Relaxed surfaces of HoMo6Se8 (R-3)

Miller indices refer to the conventional cell with roughly a = 9.5 Å, c = 11.9 Å. A slab's termination, or an adsorbate's site, needn't be the most stable one. Unless it was free, the lattice is the bulk crystal's, which may come from another functional.

A (10-11) slab (4 Ho, 24 Mo and 32 Se atoms), relaxed in r2SCAN with the first 30 atoms held:
60
Lattice="6.7483 0 0 0.1233 13.4959 0 0 0 28.8354" pbc="T T F"
Mo 1.656 2.894 11.436
Mo 1.718 9.642 11.436
Mo 3.065 5.188 11.558
Mo 3.126 11.936 11.558
Se 5.979 1.695 11.929
Se 6.041 8.443 11.929
Se 2.543 0.869 12.762
Mo 3.963 3.029 12.822
Se 5.248 5.2 12.823
Se 2.605 7.617 12.762
Mo 4.024 9.777 12.822
Se 5.31 11.948 12.823
Se 1.749 4.313 13.594
Se 1.811 11.061 13.594
Ho 0.062 0.061 14.418
Ho 0.123 6.809 14.418
Se 5.184 2.557 15.241
Se 5.246 9.305 15.241
Se 1.685 1.67 16.012
Mo 2.97 3.841 16.013
Se 1.747 8.418 16.012
Mo 3.032 10.589 16.013
Se 4.39 6.001 16.074
Se 4.452 12.749 16.074
Se 0.954 5.176 16.906
Se 1.016 11.924 16.906
Mo 3.868 1.682 17.277
Mo 3.93 8.43 17.277
Mo 5.277 3.976 17.4
Mo 5.339 10.724 17.4
Se 5.029 2.727 8.366
Se 5.106 9.365 8.46
Se 1.797 1.8 8.9
Se 1.636 8.372 9.223
Se 4.184 12.669 9.235
Mo 2.968 3.924 9.332
Mo 2.994 10.44 9.26
Se 4.355 6.01 9.389
Ho 6.326 0.573 9.496
Se 0.959 11.714 10.057
Se 0.902 5.085 10.157
Mo 3.764 1.692 10.488
Mo 3.864 8.406 10.523
Mo 5.265 10.667 10.643
Mo 5.243 3.952 10.658
Mo 1.69 2.918 18.177
Mo 1.792 9.699 18.193
Mo 3.169 5.178 18.347
Mo 3.192 11.96 18.312
Se 6.031 1.785 18.679
Se 6.097 8.652 18.778
Ho 0.608 6.298 19.34
Se 2.578 0.86 19.446
Mo 3.965 2.946 19.503
Se 2.873 7.697 19.601
Mo 4.062 9.926 19.575
Se 5.42 11.994 19.613
Se 5.137 5.07 19.935
Se 1.95 11.001 20.376
Se 1.904 4.143 20.469

A (10-11) slab with OH added as an adsorbate (1 H, 4 Ho, 24 Mo, 1 O and 32 Se atoms), relaxed in r2SCAN with the first 31 atoms held:
62
Lattice="6.7483 0 0 0.1233 13.4959 0 0 0 28.8354" pbc="T T F"
Se 5.029 2.727 7.116
Se 5.106 9.365 7.21
Se 1.797 1.8 7.65
Se 1.636 8.372 7.973
Mo 2.994 10.44 8.01
Se 4.184 12.669 7.985
Mo 2.968 3.924 8.082
Se 4.355 6.01 8.139
Ho 6.326 0.573 8.246
Se 0.959 11.714 8.807
Se 0.902 5.085 8.907
Mo 3.764 1.692 9.238
Mo 3.864 8.406 9.273
Mo 5.243 3.952 9.408
Mo 5.265 10.667 9.393
Mo 1.656 2.894 10.186
Mo 1.718 9.642 10.186
Mo 3.065 5.188 10.308
Mo 3.126 11.936 10.308
Se 5.979 1.695 10.679
Se 6.041 8.443 10.679
Se 2.543 0.869 11.512
Se 2.605 7.617 11.512
Mo 3.963 3.029 11.572
Se 5.248 5.2 11.573
Mo 4.024 9.777 11.572
Se 5.31 11.948 11.573
Se 1.749 4.313 12.344
Se 1.811 11.061 12.344
Ho 0.062 0.061 13.168
Ho 0.123 6.809 13.168
Se 5.168 2.562 13.998
Se 5.313 9.297 13.97
Se 1.678 1.634 14.738
Mo 3.093 10.556 14.73
Mo 2.946 3.808 14.781
Se 1.804 8.39 14.756
Se 4.5 12.709 14.806
Se 4.38 5.951 14.92
Se 1.082 11.859 15.647
Se 0.931 5.14 15.724
Mo 3.866 1.628 16.032
Mo 4.018 8.429 16.019
Mo 5.412 10.726 16.149
Mo 5.243 3.891 16.243
Mo 1.687 2.859 16.93
Mo 1.851 9.66 16.922
Mo 3.1 5.118 17.132
Mo 3.253 11.912 17.063
Se 6.004 1.709 17.49
Se 6.178 8.536 17.468
Se 2.596 0.794 18.206
Se 2.908 7.626 18.246
Mo 3.946 2.907 18.31
Mo 4.147 9.858 18.309
Se 5.489 11.931 18.377
Se 5.197 5.036 18.574
Se 2.028 10.909 19.127
Se 1.849 4.089 19.213
Ho 0.575 6.626 19.263
O 0.365 7.246 21.118
H 0.325 7.53 22.027

A (10-11) slab (4 Ho, 24 Mo and 32 Se atoms), relaxed in r2SCAN with the first 31 atoms held:
60
Lattice="6.7483 0 0 0.1233 13.4959 0 0 0 28.8354" pbc="T T F"
Se 5.029 2.727 7.116
Se 5.106 9.365 7.21
Se 1.797 1.8 7.65
Se 1.636 8.372 7.973
Mo 2.994 10.44 8.01
Se 4.184 12.669 7.985
Mo 2.968 3.924 8.082
Se 4.355 6.01 8.139
Ho 6.326 0.573 8.246
Se 0.959 11.714 8.807
Se 0.902 5.085 8.907
Mo 3.764 1.692 9.238
Mo 3.864 8.406 9.273
Mo 5.243 3.952 9.408
Mo 5.265 10.667 9.393
Mo 1.656 2.894 10.186
Mo 1.718 9.642 10.186
Mo 3.065 5.188 10.308
Mo 3.126 11.936 10.308
Se 5.979 1.695 10.679
Se 6.041 8.443 10.679
Se 2.543 0.869 11.512
Se 2.605 7.617 11.512
Mo 3.963 3.029 11.572
Se 5.248 5.2 11.573
Mo 4.024 9.777 11.572
Se 5.31 11.948 11.573
Se 1.749 4.313 12.344
Se 1.811 11.061 12.344
Ho 0.062 0.061 13.168
Ho 0.123 6.809 13.168
Se 5.198 2.547 14.022
Se 5.272 9.277 13.998
Se 1.697 1.614 14.734
Mo 3.046 10.534 14.746
Mo 3.002 3.777 14.795
Se 1.78 8.352 14.785
Se 4.457 12.686 14.797
Se 4.433 5.944 14.969
Se 0.933 5.07 15.622
Se 1.023 11.839 15.639
Mo 3.868 1.597 16.04
Mo 3.981 8.425 16.069
Mo 5.358 10.727 16.164
Mo 5.254 3.853 16.288
Mo 1.671 2.828 16.93
Mo 1.804 9.651 16.945
Mo 3.14 5.085 17.147
Mo 3.189 11.909 17.057
Se 6.002 1.665 17.491
Se 6.12 8.637 17.576
Ho 0.561 6.214 18.055
Se 2.537 0.764 18.195
Mo 3.919 2.841 18.305
Se 2.854 7.632 18.346
Mo 4.062 9.89 18.345
Se 5.417 11.957 18.379
Se 5.101 4.971 18.766
Se 1.941 10.941 19.127
Se 1.841 4.052 19.228
